Relaxed structures: C2/c CaGa4O7(100) on P42/mnm TiO2(101)

1 cell of CaGa4O7(100) on 2 of TiO2(101), with [001] along [10-1]; the film is strained by +0.6% and −2.9% in the plane and +1.1% along its normal. The learned potential PET-MAD placed the film on the substrate, for up to three pairs of terminations. DFT then relaxed up to 6 Å on each side of the interface, with the rest of the substrate held and the rest of the film rigid, and the same atoms of each slab alone.

The interface (6 Ca, 24 Ga, 106 O and 32 Ti atoms), relaxed in r2SCAN+rVV10:
168
Lattice="0 5.4581 0 -9.175 0 0 0 0 51.2" pbc="T T F"
O -8.214 1.795 6.809
O -3.626 1.795 6.809
O -7.845 4.523 6.81
O -3.257 4.523 6.81
Ti -8.947 0.342 7.614
Ti -4.359 0.342 7.614
Ti -7.109 3.07 7.614
Ti -2.522 3.07 7.614
O -5.978 1.435 8.254
O -1.391 1.435 8.254
O -5.492 4.165 8.255
O -0.904 4.165 8.255
O -8.252 0.213 9.287
O -3.664 0.213 9.287
O -7.805 2.943 9.287
O -3.218 2.943 9.287
Ti -6.774 1.361 9.967
Ti -2.187 1.361 9.967
Ti -4.694 4.089 9.965
Ti -0.107 4.089 9.965
O -5.501 2.569 10.756
O -0.913 2.569 10.756
O -5.969 5.298 10.756
O -1.381 5.298 10.756
O -7.771 1.347 11.724
O -3.183 1.347 11.724
O -8.284 4.076 11.726
O -3.697 4.076 11.726
Ti -4.588 2.554 12.492
Ti 0 2.554 12.492
Ti -6.881 5.283 12.492
Ti -2.294 5.283 12.492
O -5.485 0.998 13.249
O -0.898 0.998 13.249
O -5.983 3.727 13.249
O -1.396 3.727 13.249
O -8.277 2.507 14.222
O -3.689 2.507 14.222
O -7.779 5.237 14.222
O -3.192 5.237 14.222
Ti -4.588 0.952 14.978
Ti 0 0.952 14.978
Ti -6.881 3.681 14.978
Ti -2.294 3.681 14.978
O -5.983 2.125 15.734
O -1.396 2.125 15.734
O -5.485 4.854 15.734
O -0.898 4.854 15.734
O -8.277 0.905 16.707
O -3.689 0.905 16.707
O -7.779 3.634 16.707
O -3.192 3.634 16.707
Ti -6.881 2.078 17.464
Ti -2.294 2.078 17.464
Ti -4.588 4.807 17.464
Ti 0 4.807 17.464
O -5.983 0.522 18.22
O -1.396 0.522 18.22
O -5.485 3.251 18.22
O -0.898 3.251 18.22
O -7.779 2.032 19.193
O -3.192 2.032 19.193
O -8.277 4.761 19.193
O -3.689 4.761 19.193
Ti -6.881 0.476 19.949
Ti -2.294 0.476 19.949
Ti -4.588 3.205 19.949
Ti 0 3.205 19.949
O -5.461 1.65 20.702
O -0.902 1.667 20.721
O -5.979 4.396 20.72
O -1.421 4.379 20.702
O -3.195 0.425 21.694
O -7.771 0.476 21.671
O -8.285 3.205 21.671
O -3.685 3.154 21.694
Ti -9.168 1.755 22.443
Ti -6.887 4.484 22.443
Ti -4.506 1.525 22.473
Ti -2.375 4.254 22.473
O -0.907 0.047 23.073
O -5.974 2.776 23.073
O -5.489 0.067 23.23
O -1.392 2.797 23.23
O -8.293 1.527 24.147
O -7.763 4.256 24.147
O -3.717 1.627 24.227
O -3.164 4.356 24.226
Ti -6.715 2.676 24.681
Ti -0.166 5.405 24.681
Ti -2.266 2.561 25.076
Ti -4.614 5.29 25.076
O -1.3 1.143 25.573
O -5.581 3.872 25.573
O -6.16 1.169 25.683
O -0.72 3.898 25.683
O -3.818 0.182 26.783
O -3.061 2.912 26.783
Ga -7.005 0.969 27.332
Ga -9.05 3.698 27.333
O -8.51 1.992 27.676
O -7.546 4.721 27.678
Ga -3.985 1.751 27.901
Ga -2.894 4.48 27.903
O -5.719 1.658 28.427
O -1.161 4.387 28.428
O -3.032 0.807 29.227
O -3.846 3.534 29.23
Ca -0.58 0.922 29.346
Ca -6.298 3.651 29.341
O -7.56 2.304 30.674
O -8.497 5.033 30.684
Ga -4.01 0.501 30.782
Ga -2.869 3.228 30.785
O -1.22 2.515 30.877
O -5.658 5.244 30.87
Ga -7.169 0.663 31.348
Ga -8.882 3.389 31.355
O -4.065 2.12 31.706
O -2.811 4.852 31.699
O -7.432 0.823 33.183
O -8.61 3.541 33.191
Ga -4.227 2.194 33.585
Ga -2.643 4.932 33.574
Ga -7.428 2.442 34.123
Ga -8.611 5.176 34.113
O -1.135 0.297 34.175
O -4.044 0.491 34.197
O -5.727 3.021 34.198
O -2.841 3.235 34.197
Ca -1.553 2.012 35.643
O -8.352 2.001 35.65
Ca -5.322 4.739 35.658
O -7.702 4.759 35.654
O -2.832 0.806 37.108
O -5.741 1.001 37.119
O -4.04 3.522 37.113
O -1.152 3.733 37.1
Ga -7.443 1.571 37.187
Ga -8.624 4.306 37.178
Ga -4.234 1.821 37.727
Ga -2.65 4.56 37.719
O -8.617 0.467 38.121
O -7.446 3.205 38.111
O -4.023 1.907 39.592
O -2.845 4.647 39.584
Ga -8.783 0.481 39.992
Ga -7.259 3.215 39.983
Ga -2.842 0.863 40.569
O -1.081 1.299 40.649
O -7.383 1.506 40.627
Ga -4.018 3.591 40.559
O -5.779 4.032 40.628
O -8.655 4.233 40.642
O -3.189 2.703 41.921
O -3.668 5.428 41.929
Ca -5.9 0.358 42.007
Ca -0.956 3.076 42.033
O -5.658 2.062 43.51
O -1.186 4.788 43.524
O -8.641 2.033 43.581
O -7.378 4.762 43.564
Ga -2.945 0 43.704
Ga -8.903 0.274 43.694
Ga -3.902 2.73 43.698
Ga -7.115 3.004 43.692
O -2.655 1.631 44.368
O -4.178 4.353 44.388

The strained slab of C2/c CaGa4O7(100) alone (6 Ca, 24 Ga and 42 O atoms), relaxed in r2SCAN+rVV10:
72
Lattice="0 5.4581 0 -9.175 0 0 0 0 30.72" pbc="T T F"
O -2.677 2.363 6.629
O -4.202 5.09 6.634
Ga -3.91 1.256 7.316
Ga -2.966 3.985 7.318
Ga -7.122 0.961 7.379
O -8.658 1.927 7.437
Ga -8.93 3.689 7.381
O -7.396 4.658 7.435
O -5.672 1.924 7.501
O -1.205 4.652 7.507
Ca -0.965 0.894 9.005
Ca -5.91 3.627 8.996
O -3.192 1.282 9.089
O -3.683 4.009 9.091
O -7.41 2.485 10.331
O -8.641 5.212 10.341
O -5.783 5.421 10.348
Ga -4.017 0.383 10.448
O -1.092 2.689 10.357
Ga -2.858 3.11 10.452
Ga -7.253 0.786 11.004
Ga -8.794 3.512 11.011
O -4.059 2.066 11.422
O -2.812 4.8 11.414
O -7.431 0.836 12.864
O -8.609 3.554 12.873
Ga -4.226 2.207 13.266
Ga -2.642 4.945 13.255
Ga -7.427 2.455 13.805
Ga -8.609 5.189 13.794
O -1.134 0.31 13.857
O -4.043 0.503 13.878
O -5.726 3.034 13.879
O -2.84 3.248 13.878
O -8.351 2.014 15.331
Ca -1.552 2.025 15.325
O -7.701 4.772 15.335
Ca -5.321 4.752 15.339
O -2.831 0.819 16.789
O -5.74 1.014 16.8
O -4.039 3.535 16.794
O -1.151 3.746 16.781
Ga -7.441 1.584 16.868
Ga -8.623 4.319 16.859
Ga -4.233 1.834 17.408
Ga -2.648 4.573 17.4
O -8.616 0.48 17.802
O -7.444 3.218 17.792
O -4.022 1.92 19.273
O -2.843 4.66 19.265
Ga -8.782 0.494 19.673
Ga -7.258 3.228 19.664
Ga -2.84 0.876 20.25
Ga -4.017 3.604 20.24
O -1.08 1.312 20.33
O -7.382 1.52 20.309
O -5.777 4.045 20.309
O -8.653 4.246 20.323
O -3.188 2.716 21.602
O -3.667 5.441 21.61
Ca -5.899 0.371 21.688
Ca -0.955 3.089 21.714
O -5.657 2.075 23.191
O -7.376 4.775 23.245
O -1.185 4.802 23.205
O -8.64 2.046 23.262
Ga -2.944 0.013 23.385
Ga -8.902 0.287 23.375
Ga -3.901 2.743 23.38
Ga -7.114 3.017 23.373
O -2.654 1.644 24.049
O -4.177 4.366 24.07

The interface (6 Ca, 24 Ga, 106 O and 32 Ti atoms), relaxed in r2SCAN+rVV10:
168
Lattice="0 5.4581 0 -9.175 0 0 0 0 51.2" pbc="T T F"
O -8.214 1.795 6.782
O -3.626 1.795 6.782
O -7.845 4.523 6.783
O -3.257 4.523 6.783
Ti -8.947 0.342 7.587
Ti -4.359 0.342 7.587
Ti -7.109 3.07 7.587
Ti -2.522 3.07 7.587
O -5.978 1.435 8.226
O -1.391 1.435 8.226
O -5.492 4.165 8.228
O -0.904 4.165 8.228
O -8.252 0.213 9.259
O -3.664 0.213 9.259
O -7.805 2.943 9.259
O -3.218 2.943 9.259
Ti -6.774 1.361 9.939
Ti -2.187 1.361 9.939
Ti -4.694 4.089 9.937
Ti -0.107 4.089 9.937
O -5.501 2.569 10.728
O -0.913 2.569 10.728
O -5.969 5.298 10.728
O -1.381 5.298 10.728
O -7.771 1.347 11.697
O -3.183 1.347 11.697
O -8.284 4.076 11.698
O -3.697 4.076 11.698
Ti -4.588 2.554 12.465
Ti 0 2.554 12.465
Ti -6.881 5.283 12.465
Ti -2.294 5.283 12.465
O -5.485 0.998 13.221
O -0.898 0.998 13.221
O -5.983 3.727 13.221
O -1.396 3.727 13.221
O -8.277 2.507 14.194
O -3.689 2.507 14.194
O -7.779 5.237 14.194
O -3.192 5.237 14.194
Ti -4.588 0.952 14.95
Ti 0 0.952 14.95
Ti -6.881 3.681 14.95
Ti -2.294 3.681 14.95
O -5.983 2.125 15.707
O -1.396 2.125 15.707
O -5.485 4.854 15.707
O -0.898 4.854 15.707
O -8.277 0.905 16.68
O -3.689 0.905 16.68
O -7.779 3.634 16.68
O -3.192 3.634 16.68
Ti -6.881 2.078 17.436
Ti -2.294 2.078 17.436
Ti -4.588 4.807 17.436
Ti 0 4.807 17.436
O -5.983 0.522 18.192
O -1.396 0.522 18.192
O -5.485 3.251 18.192
O -0.898 3.251 18.192
O -7.779 2.032 19.166
O -3.192 2.032 19.166
O -8.277 4.761 19.166
O -3.689 4.761 19.166
Ti -6.881 0.476 19.922
Ti -2.294 0.476 19.922
Ti -4.588 3.205 19.922
Ti 0 3.205 19.922
O -0.881 1.649 20.674
O -5.485 1.664 20.683
O -6 4.378 20.674
O -1.396 4.393 20.683
O -7.779 0.425 21.652
O -3.184 0.469 21.654
O -8.277 3.155 21.652
O -3.697 3.198 21.654
Ti -9.132 1.532 22.39
Ti -4.554 1.715 22.448
Ti -6.924 4.261 22.389
Ti -2.328 4.444 22.448
O -5.5 0.036 23.084
O -1.381 2.765 23.084
O -0.881 0.057 23.166
O -6.001 2.785 23.166
O -3.71 1.588 24.139
O -3.172 4.317 24.14
O -8.293 1.618 24.16
O -7.763 4.347 24.16
Ti -2.109 2.59 24.723
Ti -4.772 5.319 24.724
Ti -6.903 2.634 24.954
Ti -9.153 5.363 24.953
O -5.88 1.207 25.574
O -1.478 1.175 25.622
O -5.405 3.904 25.622
O -1.001 3.936 25.573
O -8.469 0.31 26.737
O -7.587 3.04 26.738
Ca -5.335 2.345 27.442
Ca -1.548 5.074 27.44
Ga -8.566 2.009 27.939
Ga -7.491 4.738 27.941
O -3.691 0.886 28.064
O -3.192 3.616 28.062
O -0.952 1.398 28.633
O -5.929 4.128 28.635
O -7.198 1.089 28.9
Ga -2.553 2.122 28.879
O -8.859 3.817 28.902
Ga -4.327 4.85 28.885
O -2.914 2.405 30.653
O -3.962 5.132 30.66
Ga -7.25 1.048 30.793
Ga -8.806 3.777 30.795
O -8.64 2.072 31.445
O -7.415 4.802 31.441
O -5.778 1.869 31.544
Ga -4.089 1.305 31.565
Ga -2.786 4.029 31.568
O -1.099 4.596 31.557
O -3.114 0.886 33.038
Ca -0.733 0.865 33.042
Ca -6.139 3.596 33.028
O -3.764 3.586 33.034
O -7.418 2.39 34.492
O -1.152 2.585 34.504
O -8.627 5.107 34.498
O -5.739 5.318 34.484
Ga -4.036 0.432 34.562
Ga -2.854 3.155 34.571
Ga -7.236 0.687 35.103
Ga -8.821 3.406 35.111
O -4.029 2.051 35.505
O -2.857 4.79 35.495
O -7.431 0.774 36.968
O -8.609 3.491 36.976
Ga -4.226 2.144 37.37
Ga -2.642 4.883 37.359
Ga -7.427 2.392 37.908
Ga -8.609 5.127 37.898
O -1.134 0.247 37.96
O -4.043 0.441 37.982
O -5.726 2.972 37.983
O -2.84 3.185 37.981
O -8.351 1.952 39.435
Ca -1.552 1.962 39.428
O -7.701 4.71 39.439
Ca -5.321 4.689 39.443
O -5.8 1.011 40.821
O -1.129 3.738 40.799
O -2.876 0.805 40.884
Ga -8.598 4.401 41.021
Ga -7.503 1.659 41.051
O -4.161 3.6 41.302
Ga -4.326 1.734 41.502
Ga -2.534 4.572 41.482
O -8.749 0.577 41.872
O -7.393 3.309 41.858
O -2.839 4.731 43.346
O -3.978 1.929 43.362
Ga -4.414 3.753 43.423
Ga -8.66 0.653 43.894
Ga -2.516 0.991 43.885
Ga -7.388 3.4 43.855
O -7.209 1.649 44.113
O -5.838 4.334 44.172
O -8.843 4.37 44.184
O -1.01 1.575 44.416

The strained slab of C2/c CaGa4O7(100) alone (6 Ca, 24 Ga and 42 O atoms), relaxed in r2SCAN+rVV10:
72
Lattice="0 5.4581 0 -9.175 0 0 0 0 30.72" pbc="T T F"
O -8.079 0.437 6.6
O -7.981 3.167 6.601
Ca -0.849 4.684 6.948
Ca -6.037 1.956 6.952
O -4.093 1.131 7.708
O -2.796 3.861 7.704
O -1.205 1.313 7.842
Ga -8.653 1.904 7.783
Ga -7.41 4.634 7.787
O -5.683 4.042 7.852
Ga -2.718 2.156 8.379
Ga -4.168 4.885 8.384
O -7.239 1.069 8.827
O -8.826 3.798 8.828
O -2.918 2.366 10.224
O -3.959 5.094 10.23
Ga -7.221 1.048 10.677
Ga -8.838 3.777 10.678
Ga -4.036 1.242 11.207
Ga -2.841 3.966 11.21
O -5.717 1.833 11.34
O -8.642 2.058 11.265
O -7.414 4.787 11.259
O -1.163 4.562 11.353
O -3.114 0.882 12.741
Ca -0.734 0.862 12.745
Ca -6.14 3.593 12.731
O -3.764 3.582 12.737
O -7.419 2.387 14.195
O -1.153 2.582 14.206
O -8.627 5.103 14.2
O -5.739 5.314 14.187
Ga -4.036 0.428 14.265
Ga -2.855 3.152 14.274
Ga -7.236 0.683 14.806
Ga -8.821 3.402 14.814
O -4.029 2.048 15.208
O -2.858 4.786 15.198
O -7.431 0.77 16.671
O -8.61 3.488 16.679
Ga -4.227 2.14 17.073
Ga -2.643 4.879 17.062
Ga -7.428 2.389 17.611
Ga -8.61 5.123 17.601
O -1.135 0.243 17.663
O -4.043 0.437 17.685
O -5.727 2.968 17.685
O -2.841 3.181 17.684
O -8.352 1.948 19.138
Ca -1.552 1.958 19.131
O -7.702 4.706 19.142
Ca -5.321 4.685 19.145
O -5.801 1.008 20.523
O -1.13 3.735 20.502
O -2.877 0.801 20.587
Ga -8.599 4.397 20.724
Ga -7.503 1.655 20.754
O -4.161 3.596 21.005
Ga -4.326 1.731 21.205
Ga -2.535 4.568 21.185
O -8.749 0.573 21.575
O -7.394 3.305 21.561
O -2.84 4.727 23.049
O -3.978 1.925 23.064
Ga -4.415 3.75 23.126
Ga -8.661 0.649 23.597
Ga -2.516 0.987 23.588
Ga -7.389 3.396 23.558
O -7.21 1.645 23.816
O -5.839 4.33 23.875
O -8.843 4.367 23.887
O -1.01 1.572 24.119

The interface (6 Ca, 24 Ga, 106 O and 32 Ti atoms), relaxed in r2SCAN+rVV10:
168
Lattice="0 5.4581 0 -9.175 0 0 0 0 51.2" pbc="T T F"
O -8.214 1.795 6.565
O -3.626 1.795 6.565
O -7.845 4.523 6.566
O -3.257 4.523 6.566
Ti -8.947 0.342 7.37
Ti -4.359 0.342 7.37
Ti -7.109 3.07 7.37
Ti -2.522 3.07 7.37
O -5.978 1.435 8.01
O -1.391 1.435 8.01
O -5.492 4.165 8.011
O -0.904 4.165 8.011
O -8.252 0.213 9.043
O -3.664 0.213 9.043
O -7.805 2.943 9.043
O -3.218 2.943 9.043
Ti -6.774 1.361 9.723
Ti -2.187 1.361 9.723
Ti -4.694 4.089 9.721
Ti -0.107 4.089 9.721
O -5.501 2.569 10.512
O -0.913 2.569 10.512
O -5.969 5.298 10.512
O -1.381 5.298 10.512
O -7.771 1.347 11.48
O -3.183 1.347 11.48
O -8.284 4.076 11.482
O -3.697 4.076 11.482
Ti -4.588 2.554 12.249
Ti 0 2.554 12.249
Ti -6.881 5.283 12.249
Ti -2.294 5.283 12.249
O -5.485 0.998 13.005
O -0.898 0.998 13.005
O -5.983 3.727 13.005
O -1.396 3.727 13.005
O -8.277 2.507 13.978
O -3.689 2.507 13.978
O -7.779 5.237 13.978
O -3.192 5.237 13.978
Ti -4.588 0.952 14.734
Ti 0 0.952 14.734
Ti -6.881 3.681 14.734
Ti -2.294 3.681 14.734
O -5.983 2.125 15.491
O -1.396 2.125 15.491
O -5.485 4.854 15.491
O -0.898 4.854 15.491
O -8.277 0.905 16.464
O -3.689 0.905 16.464
O -7.779 3.634 16.464
O -3.192 3.634 16.464
Ti -6.881 2.078 17.22
Ti -2.294 2.078 17.22
Ti -4.588 4.807 17.22
Ti 0 4.807 17.22
O -5.983 0.522 17.976
O -1.396 0.522 17.976
O -5.485 3.251 17.976
O -0.898 3.251 17.976
O -7.779 2.032 18.949
O -3.192 2.032 18.949
O -8.277 4.761 18.949
O -3.689 4.761 18.949
Ti -6.881 0.476 19.706
Ti -2.294 0.476 19.706
Ti -4.588 3.205 19.706
Ti 0 3.205 19.706
O -0.853 1.634 20.431
O -5.498 1.66 20.471
O -6.009 4.381 20.452
O -1.403 4.388 20.478
O -3.184 0.475 21.425
O -8.27 3.17 21.449
O -7.773 0.428 21.463
O -3.745 3.2 21.451
Ti -9.064 1.579 22.195
Ti -4.641 1.694 22.2
Ti -2.331 4.452 22.187
Ti -6.925 4.308 22.272
O -1.425 2.735 22.706
O -5.453 0.01 22.837
O -0.912 0.072 22.989
O -6.048 2.732 23
O -3.705 1.529 23.904
O -3.138 4.217 23.935
O -8.411 1.701 23.999
O -7.733 4.431 23.992
Ti -2.077 2.479 24.343
Ti -4.644 5.327 24.527
Ti -0.061 5.396 24.747
Ti -6.831 2.58 24.83
O -0.926 3.85 25.136
O -6.131 1.057 25.216
O -5.306 3.722 25.307
O -1.507 1.14 25.439
O -4.09 0.091 26.359
Ca -2.201 4.483 26.851
O -8.902 0.16 26.961
O -7.044 3.299 26.993
Ga -5.407 4.181 27.167
Ga -4.038 1.211 27.807
O -0.785 3.142 27.802
Ga -8.408 4.083 27.883
Ga -0.729 1.368 27.96
O -4.089 3.047 28.088
O -2.376 0.678 28.321
O -5.494 0.171 28.431
O -0.114 1.524 29.729
O -8.321 4.254 29.756
Ga -3.648 2.982 30.078
Ga -5.331 0.167 30.283
O -3.89 1.26 30.632
Ga -0.408 3.125 30.616
O -2.115 3.731 30.68
Ga -8.393 0.36 30.778
O -5.005 3.934 30.823
O -6.73 0.904 31.118
O -0.245 0.046 32.235
Ca -2.62 0.056 32.229
O -8.769 2.804 32.239
Ca -6.389 2.784 32.243
O -5.108 1.567 33.699
O -2.22 1.778 33.685
O -3.899 4.309 33.693
O -6.808 4.503 33.705
Ga -0.516 2.35 33.763
Ga -8.51 5.073 33.772
Ga -3.717 2.605 34.304
Ga -5.302 5.324 34.312
O -8.513 1.25 34.696
O -0.509 3.969 34.706
O -3.912 2.692 36.169
O -5.09 5.41 36.177
Ga -8.298 1.342 36.56
Ga -0.707 4.062 36.571
Ga -5.09 1.587 37.099
Ga -3.908 4.31 37.109
O -6.79 2.165 37.161
O -0.523 2.359 37.183
O -2.207 4.89 37.184
O -8.496 5.103 37.182
Ca -1.802 1.149 38.644
O -4.182 1.17 38.64
Ca -7.207 3.88 38.629
O -4.832 3.87 38.636
O -6.824 0.315 39.744
Ga -5.166 0.838 40.143
O -8.544 2.727 40.12
O -0.539 5.372 40.133
O -2.253 2.89 40.249
Ga -3.961 3.488 40.207
Ga -8.286 0.985 40.55
Ga -0.736 3.702 40.842
O -4.156 5.108 41.092
O -5.112 2.387 41.188
O -8.069 0.877 42.371
O -1.915 0.543 42.743
O -0.378 3.641 42.821
Ga -3.624 5.366 42.842
Ga -5.159 2.628 43.109
Ga -0.273 0.011 43.289
Ga -8.196 2.385 43.51
O -3.716 3.714 43.509
O -6.711 3.301 43.694
O -4.362 1.18 43.875
Ca -2.21 2.254 44.122
O -0.094 1.341 44.616

The strained slab of C2/c CaGa4O7(100) alone (6 Ca, 24 Ga and 42 O atoms), relaxed in r2SCAN+rVV10:
72
Lattice="0 5.4581 0 -9.175 0 0 0 0 32" pbc="T T F"
O -4.308 5.315 6.824
Ca -2.188 4.407 7.284
O -0.04 0.026 7.56
O -6.875 3.364 7.743
O -0.702 2.946 7.929
Ga -5.384 4.271 7.932
Ga -4.128 1.18 8.164
Ga -8.431 4.03 8.331
Ga -0.784 1.292 8.601
O -4.03 3.01 8.616
O -2.487 0.638 8.694
O -5.515 0.319 9.069
O -8.477 4.28 10.245
O -0.256 1.557 10.348
Ga -3.669 2.954 10.599
Ga -5.302 0.211 10.892
Ga -0.445 3.176 11.235
O -2.156 3.765 11.198
Ga -8.423 0.368 11.297
O -3.866 1.28 11.297
O -5.043 3.924 11.31
O -6.763 0.892 11.686
Ca -2.603 0.047 12.792
O -0.227 0.037 12.799
O -8.752 2.795 12.803
Ca -6.372 2.775 12.807
O -2.202 1.769 14.249
O -5.09 1.558 14.262
Ga -0.499 2.341 14.327
O -3.882 4.3 14.257
O -6.791 4.494 14.268
Ga -8.493 5.064 14.336
Ga -3.699 2.596 14.868
Ga -5.284 5.315 14.876
O -8.496 1.241 15.26
O -0.492 3.961 15.27
O -3.894 2.683 16.733
O -5.073 5.401 16.741
Ga -8.281 1.333 17.124
Ga -0.69 4.053 17.135
Ga -5.073 1.578 17.663
O -6.773 2.156 17.725
O -0.506 2.35 17.747
Ga -3.891 4.301 17.673
O -2.19 4.881 17.747
O -8.479 5.094 17.746
Ca -1.784 1.14 19.207
O -4.165 1.161 19.204
Ca -7.19 3.871 19.193
O -4.815 3.861 19.2
O -6.807 0.306 20.308
Ga -5.148 0.829 20.707
O -8.527 2.718 20.683
O -0.521 5.363 20.697
O -2.236 2.881 20.813
Ga -3.943 3.479 20.77
Ga -8.269 0.976 21.114
Ga -0.719 3.693 21.405
O -4.139 5.099 21.656
O -5.094 2.378 21.752
O -8.052 0.868 22.935
O -1.897 0.534 23.307
O -0.361 3.632 23.385
Ga -3.606 5.357 23.405
Ga -5.141 2.619 23.673
Ga -0.256 0.002 23.853
Ga -8.178 2.376 24.074
O -3.699 3.705 24.073
O -6.694 3.292 24.258
O -4.345 1.171 24.438
Ca -2.193 2.245 24.686
O -0.077 1.332 25.18
